Relaxed point defects in BaSrTiO4 (Pnma)

Each is one defect in a periodic cell, named by the atoms that it adds and removes. Nearby atoms may have rearranged, and its site needn't be the most stable one. Unless it was free, the lattice is the bulk crystal's, which may come from another functional.

O in place of one Ti atom (Ba16O65Sr16Ti15, charge -1, atomic moments summing to 0.9 μB), loosely relaxed in r2SCAN:
112
Lattice="7.89 -7.8772 0 7.89 7.8772 0 0 0 13.0061" pbc="T T T"
O 12.736 -2.96 1.18
O 4.846 -2.946 1.179
O 4.95 0.984 1.157
O 12.804 0.984 1.228
O 8.72 -6.893 1.309
Ba 6.842 -4.779 1.301
O 9.01 -2.851 1.271
Ba 6.883 -0.964 1.306
O 9.064 0.984 1.308
Ba 6.881 2.932 1.308
O 9.01 4.819 1.271
Ba 6.844 6.748 1.299
Sr 10.884 -1.031 1.404
Sr 10.887 3 1.405
Sr 3.014 -1.044 1.466
Sr 3.016 3.012 1.468
O 8.53 -6.895 2.694
O 7.204 -6.893 3.033
O 3.103 0.984 3.131
O 5.029 -4.947 3.219
O 8.888 -4.731 3.231
O 6.92 -2.868 3.209
O 4.947 -1 3.22
O 12.918 -0.961 3.217
Ti 4.888 0.984 3.216
O 6.968 0.984 3.206
Ti 12.716 0.984 3.196
O 4.948 2.97 3.222
O 6.919 4.838 3.209
O 8.887 6.699 3.233
O 3.018 -3.011 3.299
Ti 4.949 -2.931 3.319
Ti 8.875 -2.93 3.256
O 10.908 -2.897 3.3
O 8.934 -0.932 3.296
Ti 8.83 0.985 3.251
O 10.92 0.984 3.317
O 8.934 2.901 3.294
Ti 4.949 4.899 3.32
Ti 8.875 4.897 3.255
Ba 10.671 -5.074 5.124
Sr 7.099 -5.027 5.088
Sr 6.949 -0.97 5.099
Ba 2.787 -0.833 5.125
O 13.141 0.987 5.106
Sr 6.957 2.939 5.098
Sr 7.093 6.997 5.089
O 5.047 -2.95 5.208
Ba 10.838 -0.998 5.205
O 5.059 0.987 5.183
Ba 10.829 2.967 5.202
O 5.049 4.916 5.208
O 8.816 -2.896 5.317
O 8.831 0.98 5.323
O 8.816 4.871 5.317
O 8.722 -6.895 5.675
O 6.977 -0.976 7.73
O 6.969 2.947 7.73
O 6.95 -4.892 7.76
O 10.738 -4.904 7.83
Ba 4.948 -2.931 7.805
O 2.844 -1.007 7.83
O 10.735 -0.984 7.822
Ba 4.933 0.98 7.8
Ba 12.876 0.979 7.78
O 10.742 2.953 7.822
Ba 4.946 4.908 7.804
O 6.956 6.859 7.76
Sr 8.825 -2.951 7.899
Sr 8.835 0.989 7.899
Sr 8.825 4.914 7.899
Sr 8.828 -6.891 7.996
Ti 6.882 -4.904 9.745
O 6.885 -2.945 9.744
O 4.901 -0.979 9.727
O 12.796 -0.985 9.713
Ti 14.771 -1.005 9.745
O 6.889 0.984 9.729
O 14.762 0.984 9.745
O 4.902 2.947 9.725
O 12.797 2.953 9.712
O 6.884 4.913 9.744
O 8.848 -4.923 9.816
Ti 10.838 -4.92 9.755
O 10.839 -2.954 9.795
Ti 2.948 -0.989 9.755
Ti 6.894 -0.977 9.76
O 8.856 -0.977 9.799
Ti 10.849 -0.979 9.764
O 2.94 0.984 9.786
O 10.85 0.984 9.781
Ti 6.895 2.945 9.76
O 8.856 2.946 9.802
Ti 10.849 2.948 9.765
O 10.84 4.922 9.796
O 8.847 6.891 9.813
Sr 12.758 -2.975 11.613
Sr 4.87 -2.935 11.613
Sr 4.865 0.985 11.621
Sr 12.794 0.986 11.614
Ba 8.871 -6.895 11.659
O 6.776 -4.918 11.709
Ba 8.9 -2.947 11.69
O 6.787 -0.978 11.694
O 14.664 -0.99 11.708
Ba 8.907 0.983 11.709
O 6.787 2.947 11.695
Ba 8.899 4.919 11.691
O 3.001 -0.965 11.817
O 10.935 -0.975 11.789
O 2.999 2.933 11.818
O 10.934 2.944 11.79

O in place of one Ti atom (Ba16O65Sr16Ti15, charge +1, atomic moments summing to 0.8 μB), loosely relaxed in r2SCAN:
112
Lattice="7.89 -7.8772 0 7.89 7.8772 0 0 0 13.0061" pbc="T T T"
O 12.747 -2.958 1.194
O 4.815 -2.941 1.196
O 4.911 0.981 1.174
O 12.806 0.973 1.235
O 8.757 -6.776 1.333
Ba 6.758 -4.787 1.27
O 9.01 -3.129 1.323
Ba 6.848 -0.942 1.282
O 9.06 0.925 1.31
Ba 6.901 2.936 1.294
O 9.009 4.84 1.286
Ba 6.874 6.785 1.291
Sr 10.926 -0.988 1.369
Sr 3.102 2.982 1.415
Sr 10.856 3 1.382
Sr 3.003 -1.017 1.455
O 8.549 -6.7 2.713
O 7.25 -6.852 3.043
O 5.006 -4.949 3.227
O 6.912 -2.872 3.169
Ti 8.884 -2.884 3.183
O 4.925 -0.995 3.214
O 12.928 -0.961 3.2
O 3.097 1.036 3.211
Ti 4.89 0.993 3.226
O 6.972 0.957 3.191
Ti 12.703 0.992 3.207
O 4.985 2.971 3.216
O 6.919 4.865 3.2
Ti 4.938 -2.92 3.284
O 10.893 -2.927 3.271
O 8.925 -1.002 3.28
Ti 8.831 1.003 3.253
O 10.909 0.96 3.307
O 8.92 2.882 3.271
Ti 4.967 4.904 3.268
Ti 8.885 4.935 3.255
O 10.893 4.875 3.298
O 8.882 6.732 3.254
O 8.819 -4.706 3.73
Ba 2.851 -0.893 5.123
Sr 6.906 -0.943 5.086
O 13.115 0.957 5.105
Sr 6.957 2.95 5.096
Sr 6.99 6.869 5.076
Sr 6.887 -4.923 5.166
O 5.057 -2.956 5.197
Ba 10.854 -1.001 5.187
O 5.098 0.97 5.186
Ba 2.979 2.894 5.184
Ba 10.81 2.971 5.202
O 5.047 4.941 5.193
O 8.804 -3.018 5.304
O 8.828 0.944 5.289
O 8.801 4.86 5.308
O 8.632 -6.936 5.656
O 6.973 -4.907 7.748
O 6.991 -0.995 7.712
O 6.982 2.945 7.716
O 6.987 6.884 7.727
O 10.714 -4.929 7.839
Ba 4.937 -2.927 7.815
O 2.83 -0.967 7.817
O 10.733 -1.011 7.802
Ba 4.952 0.979 7.812
Ba 12.864 0.978 7.79
O 10.739 2.952 7.808
Ba 4.957 4.9 7.814
Sr 8.831 0.968 7.901
Sr 8.824 4.924 7.899
Sr 8.86 -6.87 8.05
Sr 8.829 -2.98 7.954
O 6.891 -2.951 9.74
O 4.907 -0.977 9.719
Ti 6.903 -0.981 9.747
Ti 10.846 -0.982 9.744
O 12.806 -0.987 9.696
O 6.901 0.979 9.721
O 14.779 0.987 9.744
O 4.911 2.948 9.717
Ti 6.91 2.942 9.739
Ti 10.842 2.945 9.743
O 12.8 2.955 9.698
O 6.898 4.923 9.728
Ti 6.866 -4.906 9.754
O 8.851 -4.926 9.836
O 10.84 -2.958 9.793
Ti 2.95 -0.987 9.757
O 8.866 -0.988 9.8
O 2.939 0.988 9.804
O 10.845 0.977 9.77
O 8.865 2.947 9.79
Ti 2.971 2.959 9.778
O 10.834 4.929 9.776
Ti 6.888 6.878 9.75
O 8.854 6.909 9.815
Sr 12.776 -2.961 11.584
Sr 4.852 -2.934 11.582
Sr 4.89 0.983 11.6
Sr 12.781 0.984 11.58
Ba 8.874 -6.89 11.667
O 6.763 -4.914 11.706
Ba 8.903 -2.947 11.685
O 6.792 -0.992 11.685
O 14.673 -0.991 11.702
Ba 8.904 0.984 11.695
O 6.793 2.957 11.677
Ba 8.906 4.91 11.681
O 3.01 -0.962 11.812
O 10.939 -0.983 11.789
O 3.032 2.937 11.821
O 10.935 2.945 11.778

Ba in place of one O atom (Ba17O63Sr16Ti16, charge +4), relaxed in r2SCAN:
112
Lattice="7.89 -7.8772 0 7.89 7.8772 0 0 0 13.0061" pbc="T T T"
O 4.813 -2.958 1.189
O 12.703 -2.95 1.189
O 1.157 0.985 1.213
O 4.793 0.985 1.195
Ba 6.843 -4.884 1.327
O 8.972 -3.114 1.344
Sr 3.051 -1.013 1.309
Ba 6.909 -0.95 1.26
Ba 14.733 -1.024 1.327
O 9.038 0.984 1.303
O 12.755 0.985 1.276
Ba 6.91 2.919 1.26
Sr 3.051 2.982 1.309
O 8.972 5.082 1.343
Sr 10.916 -0.939 1.383
Sr 10.916 2.909 1.383
Ti 1.052 0.984 2.983
Ti 4.862 -2.885 3.119
O 6.887 -2.851 3.142
O 4.887 -0.957 3.125
O 4.887 2.926 3.125
O 6.887 4.82 3.142
Ti 4.862 4.854 3.119
O 6.935 -6.893 3.227
Ti 8.884 -2.907 3.24
O 8.922 -0.993 3.21
Ti 4.962 0.984 3.191
O 6.91 0.984 3.163
Ti 8.948 0.985 3.231
O 8.922 2.962 3.21
Ti 8.884 4.876 3.239
O 4.933 -4.876 3.256
O 10.834 -2.995 3.261
O 2.943 -2.913 3.261
O 12.823 -1.032 3.256
O 10.889 0.985 3.335
Ti 12.89 0.984 3.265
O 2.891 0.985 3.368
O 8.773 -5.046 3.516
O 0.884 -0.863 3.515
Sr 6.724 -4.274 5.043
Sr 6.724 6.244 5.043
Sr 6.956 -0.864 5.085
O 5.038 0.985 5.139
Sr 6.956 2.833 5.085
O 8.767 -2.877 5.249
O 4.954 -2.772 5.167
Ba 3.011 -1.031 5.194
Ba 10.823 -0.995 5.203
O 8.786 0.984 5.238
O 13.044 0.985 5.23
Ba 3.011 3 5.194
Ba 10.822 2.964 5.203
O 4.954 4.741 5.167
O 8.767 4.846 5.249
Ba 7.609 -6.892 5.855
O 7.114 -5.039 7.488
O 7.115 7.008 7.488
O 6.996 -0.988 7.717
O 6.996 2.957 7.717
O 10.71 -4.993 7.846
Ba 4.944 -2.949 7.84
O 10.763 -0.985 7.824
O 2.82 -0.915 7.846
Ba 4.947 0.984 7.814
O 10.763 2.954 7.824
Ba 4.944 4.918 7.84
Sr 8.846 -3.015 7.912
Sr 8.84 0.985 7.9
Ba 12.77 0.985 7.893
Sr 8.846 4.984 7.912
Sr 1.157 0.984 8.415
O 4.956 -4.922 9.695
O 6.923 -2.992 9.683
O 4.937 -1.011 9.703
Ti 6.928 -0.984 9.71
O 12.846 -0.986 9.695
O 6.912 0.985 9.716
O 4.937 2.98 9.703
Ti 6.928 2.953 9.71
O 6.923 4.961 9.682
O 6.912 -6.892 9.761
O 2.977 -2.955 9.782
O 10.866 -2.953 9.782
Ti 3.022 -1.023 9.832
O 8.883 -0.992 9.79
Ti 10.833 -0.984 9.758
O 10.849 0.984 9.793
Ti 3.022 2.992 9.832
O 8.883 2.961 9.79
Ti 10.833 2.953 9.758
Ti 6.891 -4.918 9.866
O 8.871 -4.917 9.875
Ti 14.781 -0.99 9.866
O 3.028 0.984 9.902
O 8.871 6.886 9.875
Sr 4.903 -2.956 11.59
Sr 12.793 -2.952 11.59
Sr 4.947 0.984 11.587
Sr 12.737 0.984 11.614
O 6.776 -4.917 11.721
Ba 8.915 -2.926 11.708
O 6.803 -1.015 11.66
O 14.667 -0.99 11.721
Ba 1.04 0.985 11.713
Ba 8.899 0.985 11.677
O 6.803 2.985 11.66
Ba 8.915 4.894 11.707
O 3.082 -1.025 11.804
O 10.963 -0.982 11.786
O 3.082 2.994 11.804
O 10.963 2.951 11.786

Sr in place of one O atom (Ba16O63Sr17Ti16, charge +4), relaxed in r2SCAN:
112
Lattice="7.89 -7.8772 0 7.89 7.8772 0 0 0 13.0061" pbc="T T T"
Ba 6.839 -4.85 1.315
O 4.855 -3 1.27
O 12.745 -2.909 1.27
Ba 6.881 -1.004 1.311
O 4.884 0.987 1.301
O 12.738 0.986 1.261
Ba 6.884 2.972 1.311
Ba 6.836 6.819 1.315
O 8.97 -2.888 1.373
Sr 10.889 -0.949 1.411
O 8.958 0.984 1.385
Sr 10.886 2.917 1.411
O 8.969 4.859 1.373
Sr 10.83 -4.511 1.52
Sr 2.941 -1.397 1.521
O 1.505 0.984 1.485
O 6.943 -6.892 3.142
O 4.788 -0.945 3.233
O 4.789 2.917 3.234
Ti 8.728 -6.893 3.307
O 4.963 -4.928 3.274
O 8.942 -4.932 3.303
Ti 4.929 -2.98 3.314
O 6.906 -2.93 3.255
Ti 8.846 -2.907 3.338
Ti 12.819 -2.93 3.313
O 1.052 -0.976 3.304
O 8.85 -0.966 3.348
O 12.854 -0.978 3.274
Ti 5.104 0.984 3.274
O 6.894 0.984 3.325
Ti 8.927 0.984 3.317
O 10.865 0.985 3.334
Ti 12.788 0.983 3.26
O 8.849 2.935 3.348
O 6.906 4.9 3.254
Ti 8.846 4.874 3.338
O 10.854 -2.881 3.364
O 10.854 4.851 3.365
O 4.743 0.987 5.131
Sr 6.914 -4.878 5.151
O 5.068 -2.942 5.22
Sr 6.981 -1.026 5.177
Ba 10.834 -0.969 5.247
O 1.069 0.983 5.205
O 13.023 0.987 5.175
Ba 10.83 2.938 5.247
Sr 6.984 2.994 5.176
O 5.068 4.91 5.219
Sr 6.911 6.845 5.151
Ba 10.806 -4.86 5.283
O 8.767 -2.946 5.323
Ba 2.921 -1.048 5.285
O 8.789 0.984 5.319
O 8.766 4.918 5.323
O 7.002 -4.917 7.71
O 6.996 -1.012 7.703
O 6.994 2.981 7.703
O 7.005 6.886 7.709
Ba 4.912 -2.917 7.839
O 10.732 -1.015 7.821
Ba 4.936 0.982 7.806
Ba 12.801 0.981 7.804
O 10.734 2.983 7.822
Ba 4.913 4.892 7.84
Sr 8.831 -6.891 7.95
O 10.724 -5.044 7.912
Sr 8.866 -2.985 7.938
O 2.831 -0.864 7.911
Sr 8.885 0.986 7.911
Sr 8.866 4.952 7.937
O 7.003 0.985 9.622
O 4.911 -4.891 9.674
Ti 6.853 -4.898 9.676
O 6.91 -2.959 9.694
O 4.938 -0.95 9.73
Ti 6.965 -1.026 9.661
O 12.801 -1.017 9.675
Ti 14.743 -1.01 9.676
O 14.704 0.985 9.674
O 4.938 2.919 9.73
Ti 6.965 2.994 9.661
O 6.911 4.928 9.694
O 8.845 -4.982 9.847
O 10.834 -2.984 9.782
O 2.944 -2.924 9.782
Ti 2.948 -0.963 9.843
O 8.88 -1.015 9.774
Ti 10.845 -1.003 9.762
O 0.955 -0.926 9.847
O 10.845 0.984 9.766
Ti 2.948 2.932 9.844
O 8.88 2.984 9.774
Ti 10.845 2.972 9.763
O 2.988 0.984 10.157
Sr 5.413 0.984 11.32
Ba 8.399 -6.892 11.636
Sr 4.89 -2.966 11.597
Sr 12.78 -2.94 11.596
Sr 12.701 0.983 11.585
O 6.719 -4.915 11.683
Ba 8.87 -2.941 11.701
O 6.856 -0.965 11.669
O 14.612 -0.993 11.682
Ba 8.953 0.987 11.697
O 6.854 2.935 11.669
Ba 8.87 4.907 11.701
O 10.939 -0.981 11.783
O 10.942 2.949 11.783
O 10.927 -4.746 11.906
O 3.035 -1.163 11.906
Sr 3.131 0.985 12.831

Ti in place of one O atom (Ba16O63Sr16Ti17, charge +2, atomic moments summing to 1.6 μB), loosely relaxed in r2SCAN:
112
Lattice="7.89 -7.8772 0 7.89 7.8772 0 0 0 13.0061" pbc="T T T"
Ba 6.868 -4.781 1.247
O 12.778 -2.951 1.22
O 4.845 -2.937 1.179
O 1.159 0.777 1.226
O 4.834 1.002 1.198
O 12.672 1.002 1.167
O 9.005 -2.899 1.275
Sr 3.103 -0.997 1.316
Ba 6.908 -0.958 1.277
O 9.061 0.999 1.308
Sr 3.106 3.046 1.324
Ba 6.893 2.955 1.31
Ba 6.904 6.841 1.334
Sr 10.891 -0.997 1.357
Sr 10.887 3.009 1.367
O 8.967 5.099 1.409
O 6.925 -6.74 2.943
Ti 9.023 -6.727 3.025
Ti 12.779 1.029 3.039
O 8.984 -4.896 3.16
Ti 4.932 -2.907 3.2
O 6.931 -2.923 3.189
Ti 8.925 -2.876 3.212
O 10.882 -2.902 3.243
O 4.962 -0.97 3.176
O 12.908 -0.958 3.247
Ti 4.971 0.984 3.2
O 6.936 0.998 3.174
Ti 8.926 0.967 3.229
O 4.894 2.936 3.183
O 8.956 2.966 3.224
O 12.786 2.98 3.181
Ti 4.936 4.917 3.225
O 2.959 -2.854 3.285
O 8.911 -0.962 3.254
O 2.943 0.91 3.337
O 10.921 0.971 3.34
O 6.921 4.805 3.336
Ti 8.902 4.827 3.313
O 8.48 7.066 3.853
Ti 15.066 0.337 4.647
Sr 6.93 -4.566 5.138
Sr 6.968 -0.958 5.077
Sr 6.961 2.683 5.087
Ba 10.844 -4.9 5.182
O 5.043 -2.902 5.174
Ba 2.972 -1.003 5.213
Ba 10.874 -0.986 5.188
O 5.071 0.961 5.166
O 13.356 1.023 5.179
Ba 10.898 2.934 5.204
O 4.868 4.789 5.219
O 8.833 -2.928 5.258
O 8.809 0.987 5.269
O 8.978 4.721 5.352
Sr 6.936 5.761 5.651
O 6.989 -4.843 7.734
O 6.999 -0.971 7.704
O 6.984 3.049 7.678
O 10.73 -4.931 7.828
Ba 4.946 -2.926 7.831
O 2.827 -0.957 7.833
O 10.759 -0.956 7.814
Ba 4.938 1.007 7.814
Ba 12.896 0.988 7.8
O 10.764 2.946 7.833
O 7.023 6.884 7.753
Ba 12.732 -3 7.918
Sr 8.848 -2.931 7.92
Sr 8.86 0.99 7.91
Sr 8.834 -6.895 8.026
Sr 8.957 4.863 8.038
O 6.902 -6.876 9.72
O 4.926 -4.912 9.714
Ti 6.901 -4.898 9.739
O 6.901 -2.922 9.733
O 4.925 -0.956 9.692
Ti 6.906 -0.966 9.723
O 12.819 -0.975 9.709
O 6.912 1.017 9.684
O 4.92 2.958 9.73
O 8.867 -4.909 9.806
Ti 10.835 -4.925 9.794
O 2.968 -2.945 9.791
O 10.841 -2.942 9.785
Ti 2.968 -0.974 9.787
O 8.876 -0.959 9.786
Ti 10.846 -0.961 9.767
O 2.948 0.996 9.808
O 10.865 0.996 9.8
Ti 10.875 2.944 9.783
Ti 6.909 2.958 9.757
O 8.873 2.973 9.801
O 6.901 4.936 9.76
Ti 6.899 6.878 9.781
O 8.872 6.893 9.846
Sr 4.909 -2.936 11.57
Sr 12.79 -2.937 11.597
Sr 4.902 0.994 11.582
Sr 12.796 0.989 11.578
Ba 8.88 -6.883 11.68
O 6.788 -4.9 11.68
Ba 8.89 -2.919 11.669
O 14.663 -0.963 11.713
O 6.791 -0.929 11.67
Ba 8.908 0.994 11.685
O 6.808 2.957 11.694
Ba 8.908 4.94 11.724
O 3.085 -0.991 11.785
O 10.951 -0.985 11.785
O 3.047 2.987 11.797
O 10.936 2.982 11.8

Ti in place of one O atom (Ba16O63Sr16Ti17, charge +4), loosely relaxed in r2SCAN:
112
Lattice="7.89 -7.8772 0 7.89 7.8772 0 0 0 13.0061" pbc="T T T"
Sr 3.006 -2.129 0.831
O 5.061 -3.082 1.226
O 4.481 1.197 1.234
Ba 6.925 -4.923 1.281
Sr 10.918 -4.546 1.271
O 12.805 -2.894 1.26
Ba 6.846 -1.004 1.297
O 12.749 0.978 1.278
Ba 6.861 2.961 1.283
O 8.811 4.788 1.301
Ba 6.902 6.856 1.276
O 8.952 -2.902 1.373
Sr 10.896 -0.977 1.393
O 8.996 0.983 1.381
O 1.52 1.294 1.39
Sr 10.899 2.668 1.382
Ti 3.002 0.303 1.969
O 4.448 -0.761 2.907
O 1.529 -0.728 2.939
Ti 4.937 -3.081 3.234
O 6.887 0.886 3.195
O 14.854 0.873 3.164
O 10.872 4.736 3.167
Ti 8.887 4.788 3.248
O 5.043 -4.928 3.29
Ti 8.855 -2.907 3.308
O 10.878 -2.934 3.311
Ti 12.848 -2.901 3.283
O 6.902 -2.825 3.269
O 8.913 -0.961 3.338
O 12.814 -0.963 3.269
Ti 8.901 0.929 3.318
Ti 12.815 0.932 3.284
O 8.795 2.946 3.343
O 4.991 2.977 3.307
O 6.96 5.053 3.258
Ti 8.743 -6.78 3.43
O 8.812 -4.891 3.401
O 10.872 1.013 3.356
Ti 5.082 1.1 3.41
O 5.02 -2.833 5.127
Sr 6.905 -4.821 5.206
Ba 2.95 -1.065 5.201
Sr 7.021 -1.018 5.224
O 4.947 0.93 5.202
O 13.019 1.007 5.187
Ba 10.828 2.924 5.248
Sr 6.999 3.045 5.208
O 5.068 4.951 5.209
O 8.83 5.017 5.205
Sr 6.899 6.853 5.2
Ba 10.828 -4.833 5.252
O 8.8 -2.911 5.326
Ba 10.838 -0.985 5.274
O 0.965 0.924 5.259
O 8.75 1.006 5.29
O 6.985 -4.905 7.714
O 6.995 -0.979 7.726
O 6.988 2.978 7.707
O 6.986 6.897 7.714
O 10.713 -4.902 7.81
Ba 4.946 -2.938 7.828
O 2.821 -0.967 7.804
Ba 4.916 0.986 7.847
Ba 12.832 0.99 7.848
O 10.722 2.947 7.832
Ba 12.82 -2.927 7.852
O 10.717 -0.926 7.859
Sr 8.829 4.947 7.941
Sr 8.861 -6.898 7.956
Sr 8.842 -2.934 7.963
Sr 8.831 0.991 7.959
O 6.905 -6.883 9.714
Ti 6.923 -4.935 9.731
O 6.9 -2.947 9.731
Ti 2.949 -0.998 9.746
O 4.91 -0.989 9.687
Ti 6.894 -0.968 9.746
O 12.802 -0.962 9.734
Ti 14.785 -0.961 9.742
O 6.872 0.994 9.716
Ti 6.87 2.944 9.726
O 4.906 2.964 9.692
O 12.8 2.962 9.718
O 6.879 4.933 9.724
O 8.857 -4.922 9.802
Ti 10.836 -4.901 9.768
O 10.827 -2.927 9.776
O 8.849 -0.958 9.831
Ti 10.837 -0.964 9.802
O 2.943 0.999 9.794
O 8.847 2.948 9.8
Ti 10.836 2.96 9.765
O 10.823 4.926 9.752
O 8.852 6.901 9.794
O 10.841 1.014 9.854
Sr 5.001 -3.022 11.455
Sr 12.788 -2.919 11.555
Sr 4.84 0.998 11.555
Sr 12.8 0.989 11.586
Ba 8.773 4.877 11.589
O 6.8 -4.94 11.691
Ba 8.868 -2.927 11.682
O 3.048 -1.01 11.742
O 6.747 -0.955 11.704
O 14.689 -0.953 11.696
Ba 1.048 0.99 11.698
Ba 8.865 0.998 11.701
O 6.751 2.948 11.688
O 10.927 -0.984 11.832
O 3.042 3.029 11.764
O 10.929 3.067 11.873

Ti in place of one O atom (Ba16O63Sr16Ti17, charge +6), loosely relaxed in r2SCAN:
112
Lattice="7.89 -7.8772 0 7.89 7.8772 0 0 0 13.0061" pbc="T T T"
O 4.788 -2.958 1.196
O 12.677 -2.951 1.196
Ba 6.871 -0.958 1.228
O 4.813 0.985 1.179
Ba 6.871 2.926 1.228
Ba 6.854 -4.828 1.282
O 8.999 -3.001 1.296
Sr 3.021 -1.024 1.315
Sr 10.847 -1.038 1.349
O 9.095 0.984 1.325
O 12.849 0.985 1.305
Sr 3.02 2.993 1.315
Sr 10.847 3.007 1.349
O 8.999 4.97 1.296
Ba 6.853 6.796 1.281
O 8.721 -6.893 1.363
O 6.886 -2.836 3.119
O 4.871 -0.957 3.139
O 4.87 2.926 3.138
O 6.886 4.805 3.119
O 4.984 -4.952 3.248
Ti 4.865 -2.861 3.163
Ti 8.864 -2.893 3.191
O 8.91 -0.978 3.212
O 12.875 -0.956 3.247
Ti 1.128 0.984 3.172
O 2.911 0.984 3.216
Ti 4.965 0.984 3.18
O 6.91 0.984 3.153
Ti 8.835 0.984 3.235
Ti 12.679 0.984 3.151
O 8.91 2.947 3.212
Ti 4.865 4.829 3.163
Ti 8.864 4.862 3.19
O 8.674 -5.002 3.324
O 10.824 -2.991 3.257
O 2.934 -2.917 3.257
O 8.675 6.971 3.323
O 10.909 0.985 3.407
Sr 6.842 -4.407 4.946
Sr 6.842 6.376 4.946
O 13.691 0.985 4.992
O 4.989 -2.849 5.136
Sr 6.925 -0.917 5.094
O 4.998 0.984 5.104
Sr 6.924 2.886 5.093
O 4.988 4.819 5.136
Ba 10.793 -4.904 5.207
O 8.777 -2.892 5.238
Ba 10.763 -1.067 5.198
Ba 2.903 -1.004 5.208
O 8.782 0.985 5.223
Ba 10.763 3.037 5.198
O 8.778 4.86 5.238
O 8.746 -6.893 5.348
Ti 7.172 -6.892 6.233
O 7.063 -5.39 7.254
O 14.952 -0.517 7.254
O 6.983 -0.988 7.701
O 6.984 2.958 7.701
O 10.737 -4.92 7.845
Ba 12.797 -2.967 7.812
Ba 4.906 -2.943 7.813
O 2.848 -0.987 7.845
O 10.725 -0.99 7.815
Ba 4.949 0.986 7.788
O 10.725 2.958 7.814
Sr 8.879 -2.949 7.926
Sr 8.804 0.984 7.892
Ba 12.586 0.985 7.909
Sr 8.879 4.919 7.926
Sr 1.222 0.985 8.226
O 6.909 -3.038 9.593
O 6.91 5.008 9.593
O 4.92 -1.016 9.701
Ti 6.901 -0.99 9.69
O 12.829 -0.963 9.662
O 6.89 0.985 9.71
O 12.829 2.933 9.662
O 4.92 2.985 9.701
Ti 6.9 2.959 9.69
O 8.829 -4.948 9.797
O 10.842 -2.948 9.791
Ti 3.001 -1.009 9.805
O 8.864 -0.997 9.783
Ti 10.807 -0.996 9.781
O 3.017 0.985 9.847
O 10.813 0.985 9.803
O 14.766 0.985 9.759
Ti 3.001 2.979 9.804
O 8.864 2.967 9.783
Ti 10.806 2.966 9.781
O 10.842 4.918 9.792
O 8.829 6.918 9.797
Ti 6.869 -4.948 9.928
Ti 14.759 -0.959 9.928
Sr 12.758 -2.983 11.584
Sr 4.867 -2.925 11.584
O 6.789 -1.059 11.629
Sr 4.926 0.984 11.563
Sr 12.692 0.985 11.609
O 6.789 3.029 11.629
O 6.75 -4.898 11.73
Ba 8.892 -2.933 11.671
O 14.639 -1.008 11.729
Ba 1.064 0.985 11.74
Ba 8.863 0.984 11.674
Ba 8.891 4.903 11.671
O 3.036 -0.998 11.791
O 10.957 -0.977 11.778
O 10.957 2.946 11.778
O 3.037 2.967 11.791

Ti in place of one O atom (Ba16O63Sr16Ti17, charge +3, atomic moments summing to 0.9 μB), relaxed in r2SCAN:
112
Lattice="7.89 -7.8772 0 7.89 7.8772 0 0 0 13.0061" pbc="T T T"
Sr 3.003 -2.135 0.837
O 5.059 -3.087 1.204
O 12.799 -2.895 1.244
O 4.469 1.191 1.232
Ba 6.931 -4.924 1.303
Sr 10.92 -4.547 1.301
Ba 6.852 -1 1.311
O 12.751 0.976 1.259
Ba 6.859 2.962 1.306
O 8.81 4.78 1.288
Ba 6.899 6.862 1.296
O 8.954 -2.906 1.355
Sr 10.895 -0.967 1.416
O 8.991 0.98 1.363
O 1.528 1.285 1.388
Sr 10.901 2.664 1.403
Ti 3.001 0.294 1.972
O 4.443 -0.778 2.904
O 1.535 -0.742 2.935
Ti 4.943 -3.062 3.235
O 6.877 0.884 3.203
O 14.866 0.871 3.175
O 10.87 4.724 3.166
Ti 8.898 4.803 3.249
O 5.038 -4.928 3.288
Ti 8.872 -2.885 3.306
O 10.873 -2.938 3.316
Ti 12.852 -2.882 3.288
O 6.895 -2.844 3.262
O 8.906 -0.97 3.339
O 12.819 -0.971 3.269
Ti 8.908 0.951 3.317
Ti 12.821 0.953 3.286
O 8.8 2.946 3.343
O 4.987 2.964 3.309
O 6.958 5.037 3.256
Ti 8.753 -6.776 3.444
O 8.818 -4.904 3.404
O 10.872 1.005 3.35
Ti 5.077 1.101 3.417
O 5.014 -2.831 5.141
Sr 6.901 -4.81 5.184
Ba 10.831 -4.828 5.24
Ba 2.949 -1.07 5.194
Sr 7.032 -1.014 5.209
Ba 10.839 -0.976 5.25
O 4.934 0.92 5.212
O 13.015 1.001 5.204
Ba 10.834 2.924 5.227
Sr 7 3.053 5.188
O 5.065 4.949 5.226
O 8.827 5.021 5.22
Sr 6.888 6.857 5.189
O 8.797 -2.916 5.339
O 0.972 0.916 5.277
O 8.752 1.006 5.306
O 6.984 -4.903 7.714
O 6.993 -0.979 7.727
O 6.984 2.98 7.709
O 6.981 6.898 7.716
O 10.714 -4.9 7.812
Ba 4.947 -2.94 7.82
O 2.823 -0.968 7.804
Ba 4.914 0.987 7.84
Ba 12.832 0.995 7.838
O 10.725 2.952 7.827
Sr 8.86 -6.898 7.946
Ba 12.82 -2.929 7.85
O 10.721 -0.926 7.853
Sr 8.83 0.994 7.944
Sr 8.827 4.947 7.935
Sr 8.843 -2.933 7.954
O 6.906 -6.883 9.713
Ti 6.923 -4.935 9.73
O 6.9 -2.945 9.732
Ti 2.946 -1.001 9.746
O 4.908 -0.988 9.684
Ti 6.894 -0.966 9.745
O 12.803 -0.96 9.731
Ti 14.783 -0.962 9.743
O 6.871 0.996 9.715
Ti 6.868 2.944 9.726
O 4.904 2.962 9.692
O 12.802 2.966 9.715
O 6.878 4.934 9.724
O 10.824 4.927 9.749
O 8.858 -4.922 9.803
Ti 10.836 -4.899 9.768
O 10.827 -2.924 9.775
O 8.848 -0.955 9.828
Ti 10.836 -0.963 9.797
O 2.941 0.999 9.796
O 10.841 1.016 9.847
O 8.845 2.948 9.798
Ti 10.836 2.959 9.761
O 8.851 6.904 9.794
Sr 5.006 -3.024 11.46
Sr 12.786 -2.92 11.563
Sr 4.84 0.995 11.568
Sr 12.798 0.993 11.594
Ba 8.773 4.877 11.585
O 6.805 -4.938 11.689
Ba 8.875 -2.925 11.684
O 3.044 -1.017 11.739
O 6.75 -0.955 11.702
O 14.69 -0.954 11.698
Ba 1.044 0.99 11.709
Ba 8.866 0.997 11.704
O 6.755 2.949 11.69
O 10.928 -0.98 11.822
O 3.039 3.029 11.765
O 10.926 3.063 11.862
